Relaxed structures: C2/c Nb2O5(100) on P63/mmc BaAgSb(0001)

3 cells of Nb2O5(100) on 4 of BaAgSb(0001), with [010] along [2-1-10]; the film is strained by +0.9% and −0.5% in the plane and −0.1% along its normal. The learned potential PET-MAD placed the film on the substrate, for up to three pairs of terminations. DFT then relaxed up to 6 Å on each side of the interface, with the rest of the substrate held and the rest of the film rigid, and the same atoms of each slab alone.

The interface (20 Ag, 20 Ba, 36 Nb, 90 O and 20 Sb atoms), relaxed in r2SCAN+rVV10:
186
Lattice="-2.422 4.1951 0 -14.5322 -8.3902 0 0 0 56" pbc="T T F"
Ba -7.384 -4.26 6.972
Ba -0.118 -0.065 6.972
Ag -12.046 -6.955 8.799
Sb -14.531 -5.591 8.759
Ag -4.78 -2.76 8.799
Sb -7.264 -1.396 8.759
Sb -9.678 -5.586 8.998
Ag -9.733 -2.823 9.04
Sb -2.412 -1.391 8.998
Ag -2.467 1.372 9.04
Ba -14.51 -8.376 11.219
Ba -12.139 -4.209 11.165
Ba -7.244 -4.18 11.219
Ba -4.873 -0.014 11.165
Sb -12.11 -6.992 13.506
Ag -14.532 -5.593 13.506
Ag -9.688 -5.593 13.506
Sb -9.688 -2.797 13.506
Sb -4.844 -2.797 13.506
Ag -7.266 -1.398 13.506
Ag -2.422 -1.398 13.506
Sb -2.422 1.398 13.506
Ba -12.11 -4.195 15.808
Ba -7.266 -4.195 15.808
Ba -4.844 0 15.808
Ba 0 0 15.808
Ag -12.11 -6.992 18.11
Sb -14.532 -5.593 18.11
Sb -9.688 -5.593 18.11
Ag -9.688 -2.797 18.11
Ag -4.844 -2.797 18.11
Sb -7.266 -1.398 18.11
Sb -2.422 -1.398 18.11
Ag -2.422 1.398 18.11
Ba -12.11 -4.195 20.412
Ba -7.266 -4.195 20.412
Ba -4.844 0 20.412
Ba 0 0 20.412
Sb -12.11 -6.992 22.714
Ag -14.532 -5.593 22.714
Ag -9.688 -5.593 22.714
Sb -9.688 -2.797 22.714
Sb -4.844 -2.797 22.714
Ag -7.266 -1.398 22.714
Ag -2.422 -1.398 22.714
Sb -2.422 1.398 22.714
Ba -12.069 -4.266 25.081
Ba -7.283 -4.179 25.133
Ba -4.891 0.079 25.082
Ba -2.417 4.179 25.123
Ag -14.503 -2.957 27.336
Ag -4.979 -2.675 27.33
Sb -12.012 -1.544 27.33
Sb -2.503 -1.222 27.317
Sb -14.479 -5.697 27.422
Ag -9.6 -2.919 27.518
Sb -7.339 -1.285 27.462
Ag -2.494 1.551 27.511
Ba -11.862 -4.763 29.687
Ba -5.239 0.556 29.695
O -12.192 -6.925 31.368
O -9.928 -5.507 31.393
O -7.283 1.364 31.369
O -4.929 2.618 31.393
O -9.783 -0.073 31.48
O -0.152 0.027 31.481
O -13.353 -4.816 32.197
O -10.994 -3.337 32.175
O -6.043 -0.697 32.198
Nb -8.027 -0.256 32.247
O -3.583 0.609 32.179
Nb -13.966 -6.748 32.252
O -15.79 -6.195 32.339
Nb -9.091 -3.927 32.27
Nb -12.891 -2.959 32.348
O -8.458 -2.115 32.339
Nb -3.146 2.557 32.269
Nb -4.207 -1.221 32.352
O -13.699 -7.26 34.007
O -8.899 -4.499 34.011
O -8.336 0.234 34.001
O -3.547 3.011 34.009
O -13.25 -2.482 34.09
O -3.976 -1.768 34.096
O -14.018 -4.929 35.386
O -11.334 -3.976 35.382
O -9.168 -2.136 35.387
O -6.48 -1.205 35.385
O -4.314 0.643 35.384
O -1.637 1.6 35.385
Nb -14.414 -6.896 35.812
Nb -9.58 -4.095 35.819
Nb -13.23 -3.368 35.843
Nb -4.735 -1.305 35.846
Nb -8.379 -0.564 35.808
Nb -3.537 2.22 35.817
O -12.372 -6.684 36.602
O -7.518 -3.89 36.584
O -12.027 -1.68 36.605
O -2.67 -1.102 36.604
O -7.181 1.098 36.604
O -2.334 3.906 36.586
O -14.735 -6.06 37.697
O -12.661 -4.052 37.697
O -9.891 -3.263 37.697
O -7.817 -1.255 37.697
O -5.047 -0.467 37.697
O -2.973 1.542 37.697
Nb -12.664 -5.83 38.503
Nb -16.272 -5.185 38.509
Nb -7.82 -3.033 38.503
Nb -11.428 -2.388 38.509
Nb -2.976 -0.236 38.503
Nb -6.584 0.409 38.509
O -10.915 -5.907 38.896
O -15.468 -3.616 38.89
O -6.071 -3.11 38.896
O -10.624 -0.82 38.89
O -1.227 -0.314 38.896
O -5.78 1.977 38.89
O -13.411 -5.48 40.231
O -11.508 -3.207 40.231
O -8.567 -2.684 40.231
O -6.664 -0.41 40.231
O -3.723 0.113 40.231
O -1.82 2.387 40.231
O -14.306 -7.867 41.571
O -9.462 -5.07 41.571
O -14.014 -2.788 41.563
O -4.618 -2.273 41.571
O -9.169 0.009 41.563
O -4.325 2.806 41.563
Nb -13.499 -6.302 41.953
Nb -8.655 -3.505 41.953
Nb -12.266 -2.858 41.956
Nb -3.811 -0.708 41.953
Nb -7.422 -0.061 41.956
Nb -2.578 2.735 41.956
O -15.032 -5.418 42.76
O -12.264 -4.632 42.764
O -10.188 -2.621 42.76
O -7.42 -1.836 42.764
O -5.344 0.176 42.76
O -2.576 0.961 42.764
O -12.899 -6.986 43.854
O -8.054 -4.189 43.854
O -12.551 -2.002 43.854
O -3.21 -1.393 43.854
O -7.707 0.794 43.854
O -2.863 3.591 43.854
Nb -11.663 -5.309 44.657
Nb -15.322 -4.562 44.654
Nb -6.819 -2.512 44.657
Nb -10.478 -1.765 44.654
Nb -1.975 0.285 44.657
Nb -5.634 1.031 44.654
O -13.577 -4.667 45.063
O -10.876 -3.746 45.061
O -8.733 -1.87 45.063
O -6.032 -0.949 45.061
O -3.889 0.927 45.063
O -1.187 1.847 45.061
O -11.714 -6.121 46.393
O -16.053 -4.199 46.389
O -6.87 -3.324 46.393
O -11.209 -1.403 46.389
O -2.026 -0.527 46.393
O -6.365 1.394 46.389
Nb -12.085 -5.68 48.185
O -13.921 -5.275 48.18
Nb -15.856 -4.743 48.181
O -11.589 -3.729 48.185
Nb -7.241 -2.883 48.185
O -9.077 -2.479 48.18
Nb -11.012 -1.946 48.181
O -6.745 -0.932 48.185
Nb -2.397 -0.086 48.185
O -4.233 0.318 48.18
Nb -6.168 0.851 48.181
O -1.901 1.865 48.185
O -10.227 -5.684 48.982
O -14.939 -3.12 48.989
O -5.383 -2.887 48.982
O -10.095 -0.323 48.989
O -0.539 -0.09 48.982
O -5.251 2.473 48.989

The strained slab of C2/c Nb2O5(100) alone (36 Nb and 90 O atoms), relaxed in r2SCAN+rVV10:
126
Lattice="-2.422 4.1951 0 -14.5322 -8.3902 0 0 0 30.72" pbc="T T F"
O -12.113 -6.987 6.605
O -9.743 -5.498 6.603
O -7.268 -4.19 6.605
O -4.9 -2.7 6.602
O -2.425 -1.392 6.605
O -0.056 0.097 6.602
Nb -13.938 -6.731 7.409
Nb -9.094 -3.935 7.409
Nb -12.853 -3.016 7.41
Nb -4.25 -1.138 7.409
Nb -8.009 -0.219 7.41
Nb -3.165 2.579 7.41
O -15.697 -6.084 7.457
O -13.176 -4.858 7.456
O -10.852 -3.288 7.456
O -8.332 -2.061 7.457
O -6.009 -0.49 7.456
O -3.489 0.737 7.456
O -13.696 -7.287 9.201
O -8.852 -4.491 9.201
O -13.213 -2.528 9.202
O -4.008 -1.694 9.201
O -8.369 0.269 9.202
O -3.525 3.066 9.202
O -14.016 -4.925 10.531
O -11.327 -3.989 10.529
O -9.172 -2.128 10.531
O -6.483 -1.192 10.529
O -4.328 0.669 10.531
O -1.639 1.605 10.529
Nb -14.416 -6.902 10.927
Nb -9.572 -4.105 10.927
Nb -13.237 -3.349 10.925
Nb -4.728 -1.309 10.927
Nb -8.393 -0.552 10.925
Nb -3.548 2.245 10.925
O -12.359 -6.676 11.737
O -7.515 -3.879 11.738
O -12.018 -1.678 11.74
O -2.671 -1.083 11.738
O -7.173 1.119 11.74
O -2.329 3.916 11.74
O -14.72 -6.044 12.831
O -12.646 -4.036 12.83
O -9.876 -3.247 12.831
O -7.802 -1.239 12.83
O -5.032 -0.451 12.831
O -2.958 1.557 12.83
Nb -12.649 -5.814 13.637
Nb -16.257 -5.169 13.643
Nb -7.805 -3.017 13.637
Nb -11.413 -2.372 13.643
Nb -2.961 -0.22 13.637
Nb -6.569 0.424 13.643
O -10.9 -5.891 14.029
O -15.453 -3.6 14.024
O -6.056 -3.094 14.029
O -10.609 -0.804 14.024
O -1.212 -0.298 14.029
O -5.765 1.993 14.024
O -13.396 -5.465 15.365
O -11.493 -3.191 15.365
O -8.552 -2.668 15.365
O -6.649 -0.394 15.365
O -3.708 0.129 15.365
O -1.805 2.403 15.365
O -14.291 -7.851 16.704
O -9.447 -5.054 16.704
O -13.999 -2.772 16.697
O -4.603 -2.257 16.704
O -9.155 0.025 16.697
O -4.31 2.822 16.697
Nb -13.484 -6.286 17.086
Nb -8.64 -3.489 17.086
Nb -12.251 -2.842 17.09
Nb -3.796 -0.692 17.086
Nb -7.407 -0.046 17.09
Nb -2.563 2.751 17.09
O -15.017 -5.402 17.894
O -12.249 -4.616 17.898
O -10.173 -2.605 17.894
O -7.405 -1.82 17.898
O -5.329 0.192 17.894
O -2.561 0.977 17.898
O -12.884 -6.97 18.988
O -8.04 -4.173 18.988
O -12.536 -1.986 18.988
O -3.196 -1.377 18.988
O -7.692 0.81 18.988
O -2.848 3.607 18.988
Nb -11.648 -5.293 19.791
Nb -15.307 -4.546 19.788
Nb -6.804 -2.496 19.791
Nb -10.463 -1.749 19.788
Nb -1.96 0.301 19.791
Nb -5.619 1.047 19.788
O -13.562 -4.651 20.197
O -10.861 -3.73 20.195
O -8.718 -1.854 20.197
O -6.017 -0.934 20.195
O -3.874 0.943 20.197
O -1.173 1.863 20.195
O -11.699 -6.105 21.526
O -16.038 -4.183 21.523
O -6.855 -3.308 21.526
O -11.194 -1.387 21.523
O -2.011 -0.511 21.526
O -6.35 1.41 21.523
Nb -12.071 -5.664 23.319
O -13.906 -5.259 23.313
Nb -15.841 -4.727 23.315
O -11.574 -3.713 23.319
Nb -7.227 -2.867 23.319
O -9.063 -2.463 23.313
Nb -10.997 -1.93 23.315
O -6.73 -0.916 23.319
Nb -2.382 -0.07 23.319
O -4.218 0.334 23.313
Nb -6.153 0.867 23.315
O -1.886 1.88 23.319
O -10.212 -5.668 24.116
O -14.924 -3.104 24.123
O -5.368 -2.871 24.116
O -10.08 -0.307 24.123
O -0.524 -0.074 24.116
O -5.236 2.489 24.123
